Relaxed structures: In0.125Ga0.875As/GaAs on In0.125Ga0.875As(110)

Each layer is strained to the substrate's lattice, and an alloy is one quasirandom cell.

Bulk In0.125Ga0.875As, strained in its (110) plane (16 As, 14 Ga and 2 In atoms), relaxed in r2SCAN+rVV10:
32
Lattice="8.0681 0 0 0 11.41 0 0 0 8.0722" pbc="T T T"
As 6.05 4.278 1.008
Ga 4.05 5.727 1.027
Ga 8.051 5.728 1.026
As 2.107 9.9 1.009
As 5.964 9.876 1.018
Ga 4.051 11.377 1.029
In 8.056 11.389 1.028
As 2.018 4.361 1.101
As 4.034 1.427 3.028
Ga 2.035 2.885 3.047
Ga 6.035 2.877 3.044
As 4.048 7.133 3.041
As 8.055 7.155 3.027
Ga 2.032 8.536 3.043
Ga 6.037 8.535 3.042
As 0.004 1.513 3.117
As 6.035 4.303 5.045
As 2.026 4.386 4.959
Ga 4.049 5.73 5.03
Ga 8.049 5.733 5.029
As 2.016 9.983 5.043
As 6.052 9.961 5.029
Ga 4.049 11.385 5.028
Ga 8.053 11.392 5.023
As 7.975 1.426 6.968
Ga 6.03 2.871 7.045
Ga 2.032 8.533 7.045
Ga 6.036 8.529 7.043
As 4.125 1.338 7.067
In 2.038 2.875 7.052
As -0.001 7.13 7.063
As 4.034 7.107 7.05

Bulk GaAs, strained in its (110) plane (GaAs), relaxed in r2SCAN+rVV10:
{"group": "Imm2", "cell": {"a": 3.976, "b": 4.034, "c": 5.705}, "sites": [["As", "2b", 0, 0.5, 0.4991], ["Ga", "2a", 0, 0, 0.2509]]}

A superlattice of the two layers (64 As, 60 Ga and 4 In atoms), relaxed in r2SCAN:
128
Lattice="8.0681 0 0 0 11.41 0 0 0 32.0491" pbc="T T T"
In 0.002 0.006 1.011
As 2.016 4.272 1.002
As 6.051 4.275 1.038
Ga 0.001 5.695 1.032
Ga 4.032 5.69 1.027
As 2.107 9.906 1.034
As 5.961 9.917 1.018
Ga 4.032 11.408 1.033
As 4.033 1.422 3.047
Ga 2.032 2.872 3.018
As 4.041 7.116 3.032
As 8.061 7.14 3.023
Ga 6.036 8.528 3.022
As 0.001 1.502 3.129
Ga 6.034 2.868 3.06
Ga 2.032 8.529 3.054
As 2.025 4.381 4.931
Ga 4.048 5.726 5.031
Ga 8.049 5.728 5.031
As 6.051 9.94 5.025
Ga 4.051 11.37 5.035
Ga 8.05 11.376 5.032
As 6.035 4.298 5.055
As 2.016 9.973 5.052
As 7.975 1.413 6.98
In 2.038 2.866 7.03
Ga 6.033 2.861 7.048
Ga 2.031 8.525 7.049
Ga 6.037 8.519 7.043
As 4.126 1.33 7.065
As 0.001 7.122 7.063
As 4.032 7.1 7.054
As 6.051 4.271 9.078
Ga 4.049 5.715 9.098
Ga 8.053 5.719 9.093
As 2.107 9.893 9.082
As 5.965 9.87 9.088
Ga 4.051 11.37 9.097
In 8.057 11.386 9.125
As 2.017 4.349 9.161
As 4.036 1.426 11.088
Ga 2.037 2.885 11.117
Ga 6.036 2.877 11.112
As 4.049 7.112 11.118
As 8.057 7.143 11.091
Ga 2.035 8.522 11.108
Ga 6.037 8.52 11.107
As 0.004 1.514 11.219
As 2.025 4.37 13.047
As 6.045 4.289 13.122
Ga 4.051 5.725 13.123
Ga 8.053 5.725 13.093
As 2.018 9.982 13.094
As 6.054 9.959 13.084
Ga 4.051 11.381 13.08
Ga 8.055 11.387 13.125
As 4.126 1.341 15.107
As 7.976 1.339 15.146
In 2.016 2.843 15.139
Ga 6.052 2.841 15.114
As 0.001 7.138 15.109
As 4.034 7.147 15.124
Ga 2.016 8.562 15.107
Ga 6.053 8.558 15.113
As 6.05 4.288 17.11
Ga 4.05 5.736 17.14
Ga 8.051 5.734 17.133
As 2.016 9.985 17.114
As 6.051 9.951 17.142
Ga 4.051 11.378 17.129
As 2.017 4.371 17.235
Ga 8.05 11.376 17.155
As 0 1.438 19.118
As 4.034 1.434 19.107
Ga 6.05 2.855 19.109
As 4.041 7.152 19.137
As 8.061 7.151 19.133
Ga 2.017 8.559 19.115
Ga 6.05 8.557 19.148
Ga 2.018 2.858 19.154
Ga 0.001 0.008 21.111
Ga 4.032 0.008 21.11
As 2.017 4.288 21.139
As 6.05 4.288 21.106
Ga 0 5.704 21.115
Ga 4.033 5.703 21.115
As 2.017 9.998 21.107
As 6.051 10.007 21.122
As 0.001 1.444 23.095
As 4.033 1.441 23.104
Ga 2.017 2.856 23.12
Ga 6.05 2.856 23.1
As 4.035 7.144 23.1
As 8.067 7.143 23.104
Ga 2.017 8.559 23.099
Ga 6.05 8.562 23.106
Ga 0 0.001 25.072
Ga 4.034 0.001 25.092
As 2.018 4.295 25.1
As 6.05 4.292 25.091
Ga 4.035 5.711 25.09
Ga 8.067 5.709 25.097
As 2.016 9.997 25.088
As 6.052 9.998 25.092
As 0 1.432 27.055
As 4.033 1.433 27.088
Ga 2.016 2.85 27.078
Ga 6.051 2.849 27.078
As 8.067 7.147 27.087
As 4.034 7.156 27.073
Ga 2.015 8.565 27.082
Ga 6.052 8.565 27.082
Ga 8.067 0 29.04
Ga 4.035 5.707 29.048
As 2.024 4.303 29.05
As 6.043 4.299 29.061
Ga 8.067 5.708 29.078
As 2.016 9.989 29.087
As 6.051 9.989 29.083
Ga 4.034 11.408 29.083
As 0 1.518 30.953
Ga 2.033 2.877 31.035
As 4.033 1.434 31.079
Ga 6.034 2.88 31.059
As 4.034 7.098 31.056
As 8.066 7.13 31.082
Ga 2.033 8.525 31.066
Ga 6.033 8.526 31.06
